Relaxed structures from a DFT study of the Al adatom on Al/Ta-terminated D022 Al3Ta(112)

They can include metastable forms and reference structures, such as a clean host or a free molecule. Learned potentials proposed many of the starting structures, and made any amorphous part.

The clean face (15 Al and 5 Ta atoms), relaxed in r2SCAN with the first 8 atoms held:
20
Lattice="5.0434 0 0 0 5.4239 0 0 0 24" pbc="T T F"
Ta 4.254 0 6.5
Al 1.732 1.356 6.5
Al 4.254 2.712 6.5
Al 1.732 4.068 6.5
Al 0.669 0 8.787
Al 3.19 1.356 8.787
Ta 0.669 2.712 8.787
Al 3.19 4.068 8.787
Ta 2.101 0 11.073
Al 4.623 1.353 11.089
Al 2.094 2.712 11.096
Al 4.623 4.071 11.089
Al 3.503 0 13.37
Al 1.011 1.36 13.397
Ta 3.541 2.712 13.39
Al 1.011 4.064 13.397
Ta 4.97 0 15.569
Al 2.499 1.306 15.686
Al 2.499 4.118 15.686
Al 5.007 2.712 15.901

A slab (60 Al and 20 Ta atoms), relaxed in r2SCAN with the first 32 atoms held:
80
Lattice="10.0868 5.4239 0 0 10.8478 0 0 0 24" pbc="T T F"
Al 1.732 1.356 6.5
Al 4.254 2.712 6.5
Al 1.732 4.068 6.5
Al 6.775 4.068 6.5
Ta 4.254 5.424 6.5
Ta 9.297 5.424 6.5
Al 1.732 6.78 6.5
Al 6.775 6.78 6.5
Al 4.254 8.136 6.5
Al 9.297 8.136 6.5
Al 1.732 9.492 6.5
Al 6.775 9.492 6.5
Ta 4.254 10.848 6.5
Ta 9.297 10.848 6.5
Al 6.775 12.204 6.5
Al 9.297 13.56 6.5
Ta 0.669 2.712 8.787
Al 3.19 4.068 8.787
Al 0.669 5.424 8.787
Al 5.712 5.424 8.787
Al 3.19 6.78 8.787
Al 8.234 6.78 8.787
Ta 0.669 8.136 8.787
Ta 5.712 8.136 8.787
Al 3.19 9.492 8.787
Al 8.234 9.492 8.787
Al 0.669 10.848 8.787
Al 5.712 10.848 8.787
Al 3.19 12.204 8.787
Al 8.234 12.204 8.787
Ta 5.712 13.56 8.787
Al 8.234 14.916 8.787
Al 2.092 2.712 11.097
Al 4.623 4.071 11.089
Ta 2.101 5.424 11.073
Ta 7.145 5.424 11.073
Al 4.623 6.777 11.089
Al 9.666 6.777 11.089
Al 2.092 8.136 11.097
Al 7.136 8.136 11.097
Al 4.623 9.495 11.089
Al 9.666 9.495 11.089
Ta 2.101 10.848 11.073
Ta 7.145 10.848 11.073
Al 4.623 12.201 11.089
Al 9.666 12.201 11.089
Al 7.136 13.56 11.097
Al 9.666 14.918 11.089
Al 1.01 1.36 13.397
Ta 3.54 2.712 13.391
Al 1.01 4.064 13.397
Al 6.054 4.064 13.397
Al 3.502 5.424 13.37
Al 8.545 5.424 13.37
Al 1.01 6.784 13.397
Al 6.054 6.784 13.397
Ta 3.54 8.136 13.391
Ta 8.583 8.136 13.391
Al 1.01 9.488 13.397
Al 6.054 9.488 13.397
Al 3.502 10.848 13.37
Al 8.545 10.848 13.37
Al 6.054 12.207 13.397
Ta 8.583 13.56 13.391
Ta 4.968 5.424 15.569
Ta 10.012 5.424 15.569
Ta 4.968 10.848 15.569
Ta 10.012 10.848 15.569
Al 2.498 4.118 15.687
Al 7.542 4.118 15.687
Al 2.498 6.73 15.687
Al 7.542 6.73 15.687
Al 2.498 9.541 15.687
Al 7.542 9.541 15.687
Al 2.498 12.154 15.687
Al 7.542 12.154 15.687
Al 5.006 2.712 15.901
Al 5.006 8.136 15.901
Al 10.05 8.136 15.901
Al 10.05 13.56 15.901

A slab (61 Al and 20 Ta atoms), relaxed in r2SCAN with the first 32 atoms held:
81
Lattice="10.0868 5.4239 0 0 10.8478 0 0 0 24" pbc="T T F"
Al 1.732 1.356 6.5
Al 4.254 2.712 6.5
Al 1.732 4.068 6.5
Al 6.775 4.068 6.5
Ta 4.254 5.424 6.5
Ta 9.297 5.424 6.5
Al 1.732 6.78 6.5
Al 6.775 6.78 6.5
Al 4.254 8.136 6.5
Al 9.297 8.136 6.5
Al 1.732 9.492 6.5
Al 6.775 9.492 6.5
Ta 4.254 10.848 6.5
Ta 9.297 10.848 6.5
Al 6.775 12.204 6.5
Al 9.297 13.56 6.5
Ta 0.669 2.712 8.787
Al 3.19 4.068 8.787
Al 0.669 5.424 8.787
Al 5.712 5.424 8.787
Al 3.19 6.78 8.787
Al 8.234 6.78 8.787
Ta 0.669 8.136 8.787
Ta 5.712 8.136 8.787
Al 3.19 9.492 8.787
Al 8.234 9.492 8.787
Al 0.669 10.848 8.787
Al 5.712 10.848 8.787
Al 3.19 12.204 8.787
Al 8.234 12.204 8.787
Ta 5.712 13.56 8.787
Al 8.234 14.916 8.787
Al 2.097 2.71 11.096
Al 4.625 4.071 11.085
Ta 2.1 5.424 11.072
Ta 7.144 5.424 11.075
Al 4.625 6.776 11.085
Al 9.668 6.776 11.091
Al 2.097 8.137 11.096
Al 7.139 8.137 11.095
Al 4.623 9.495 11.091
Al 9.663 9.495 11.083
Ta 2.103 10.848 11.076
Ta 7.144 10.848 11.079
Al 4.623 12.201 11.091
Al 9.663 12.201 11.083
Al 7.139 13.558 11.095
Al 9.668 14.92 11.091
Al 3.521 5.424 13.348
Al 1.011 1.361 13.4
Ta 3.542 2.722 13.4
Al 0.996 4.068 13.373
Al 6.071 4.057 13.384
Al 8.544 5.424 13.377
Al 0.996 6.779 13.373
Al 6.07 6.791 13.384
Ta 3.542 8.126 13.401
Ta 8.582 8.133 13.39
Al 1.011 9.487 13.4
Al 6.057 9.493 13.403
Al 3.503 10.848 13.379
Al 8.549 10.848 13.388
Al 6.057 12.203 13.403
Ta 8.582 13.562 13.39
Al 2.442 4.091 15.611
Ta 4.932 5.424 15.578
Ta 10.017 5.424 15.571
Al 2.442 6.756 15.612
Ta 4.977 10.848 15.577
Ta 10.028 10.848 15.586
Al 7.551 4.121 15.711
Al 7.551 6.726 15.711
Al 2.5 9.546 15.694
Al 7.553 9.54 15.703
Al 2.5 12.15 15.694
Al 7.553 12.156 15.703
Al 5.041 8.141 15.888
Al 10.021 8.125 15.92
Al 5.041 13.554 15.888
Al 10.021 13.57 15.92
Al 3.457 5.423 17.734

A slab (61 Al and 20 Ta atoms), relaxed in r2SCAN with the first 32 atoms held:
81
Lattice="10.0868 5.4239 0 0 10.8478 0 0 0 24" pbc="T T F"
Al 1.732 1.356 6.5
Al 4.254 2.712 6.5
Al 1.732 4.068 6.5
Al 6.775 4.068 6.5
Ta 4.254 5.424 6.5
Ta 9.297 5.424 6.5
Al 1.732 6.78 6.5
Al 6.775 6.78 6.5
Al 4.254 8.136 6.5
Al 9.297 8.136 6.5
Al 1.732 9.492 6.5
Al 6.775 9.492 6.5
Ta 4.254 10.848 6.5
Ta 9.297 10.848 6.5
Al 6.775 12.204 6.5
Al 9.297 13.56 6.5
Ta 0.669 2.712 8.787
Al 3.19 4.068 8.787
Al 0.669 5.424 8.787
Al 5.712 5.424 8.787
Al 3.19 6.78 8.787
Al 8.234 6.78 8.787
Ta 0.669 8.136 8.787
Ta 5.712 8.136 8.787
Al 3.19 9.492 8.787
Al 8.234 9.492 8.787
Al 0.669 10.848 8.787
Al 5.712 10.848 8.787
Al 3.19 12.204 8.787
Al 8.234 12.204 8.787
Ta 5.712 13.56 8.787
Al 8.234 14.916 8.787
Al 2.093 2.71 11.091
Al 4.628 4.07 11.083
Ta 2.104 5.424 11.068
Ta 7.145 5.424 11.078
Al 4.628 6.778 11.083
Al 9.665 6.777 11.092
Al 2.093 8.138 11.091
Al 7.14 8.137 11.1
Al 4.624 9.495 11.086
Al 9.665 9.496 11.086
Ta 2.099 10.848 11.074
Ta 7.146 10.848 11.077
Al 4.624 12.2 11.086
Al 9.665 12.199 11.086
Al 7.14 13.559 11.1
Al 9.665 14.919 11.092
Al 3.55 5.424 13.342
Al 1.009 1.361 13.401
Ta 3.542 2.713 13.383
Al 1.006 4.068 13.375
Al 6.06 4.064 13.398
Al 8.546 5.424 13.38
Al 1.006 6.779 13.375
Al 6.06 6.783 13.398
Ta 3.542 8.135 13.383
Ta 8.583 8.138 13.404
Al 1.009 9.486 13.401
Al 6.058 9.49 13.396
Al 3.498 10.848 13.371
Al 8.549 10.848 13.392
Al 6.058 12.205 13.396
Ta 8.583 13.557 13.404
Al 2.526 4.078 15.576
Ta 4.938 5.424 15.608
Ta 10.014 5.424 15.578
Al 2.527 6.769 15.576
Ta 4.968 10.848 15.559
Ta 10.028 10.847 15.608
Al 7.536 4.121 15.702
Al 7.536 6.726 15.702
Al 2.498 9.549 15.694
Al 7.527 9.539 15.705
Al 2.498 12.146 15.694
Al 7.527 12.156 15.705
Al 5.027 8.147 15.898
Al 10.027 8.129 15.933
Al 5.027 13.548 15.898
Al 10.027 13.566 15.933
Al 1.638 5.424 17.67

A slab (61 Al and 20 Ta atoms), relaxed in r2SCAN with the first 32 atoms held:
81
Lattice="10.0868 5.4239 0 0 10.8478 0 0 0 24" pbc="T T F"
Al 1.732 1.356 6.5
Al 4.254 2.712 6.5
Al 1.732 4.068 6.5
Al 6.775 4.068 6.5
Ta 4.254 5.424 6.5
Ta 9.297 5.424 6.5
Al 1.732 6.78 6.5
Al 6.775 6.78 6.5
Al 4.254 8.136 6.5
Al 9.297 8.136 6.5
Al 1.732 9.492 6.5
Al 6.775 9.492 6.5
Ta 4.254 10.848 6.5
Ta 9.297 10.848 6.5
Al 6.775 12.204 6.5
Al 9.297 13.56 6.5
Ta 0.669 2.712 8.787
Al 3.19 4.068 8.787
Al 0.669 5.424 8.787
Al 5.712 5.424 8.787
Al 3.19 6.78 8.787
Al 8.234 6.78 8.787
Ta 0.669 8.136 8.787
Ta 5.712 8.136 8.787
Al 3.19 9.492 8.787
Al 8.234 9.492 8.787
Al 0.669 10.848 8.787
Al 5.712 10.848 8.787
Al 3.19 12.204 8.787
Al 8.234 12.204 8.787
Ta 5.712 13.56 8.787
Al 8.234 14.916 8.787
Al 2.096 2.712 11.114
Al 4.614 4.066 11.084
Ta 2.108 5.42 11.079
Ta 7.142 5.422 11.073
Al 4.621 6.774 11.098
Al 9.669 6.78 11.08
Al 2.104 8.136 11.097
Al 7.128 8.136 11.101
Al 4.62 9.498 11.098
Al 9.668 9.493 11.08
Ta 2.108 10.853 11.079
Ta 7.142 10.851 11.073
Al 4.614 12.207 11.084
Al 9.675 12.202 11.087
Al 7.153 13.56 11.07
Al 9.675 14.918 11.087
Al 6.086 4.127 13.317
Al 6.086 12.146 13.317
Al 1.006 1.363 13.383
Al 1.006 4.061 13.382
Al 3.492 5.426 13.409
Al 8.555 5.431 13.355
Al 1.017 6.782 13.39
Al 6.05 6.794 13.419
Ta 3.539 8.136 13.404
Ta 8.569 8.136 13.381
Al 1.017 9.49 13.39
Al 6.05 9.479 13.419
Al 3.492 10.848 13.409
Al 8.555 10.841 13.354
Ta 8.589 13.56 13.376
Ta 3.567 2.713 13.464
Ta 10.008 5.432 15.534
Ta 10.008 10.839 15.533
Al 5.62 13.561 15.459
Ta 4.963 5.354 15.609
Ta 4.964 10.92 15.609
Al 2.357 1.304 15.717
Al 2.357 4.121 15.717
Al 7.684 4.174 15.74
Al 2.501 6.739 15.72
Al 7.52 6.743 15.696
Al 2.502 9.534 15.72
Al 7.52 9.53 15.695
Al 7.684 12.099 15.741
Al 0.017 8.135 15.877
Al 4.989 8.137 15.911
Al 9.97 8.135 15.923
Al 3.922 2.714 17.208
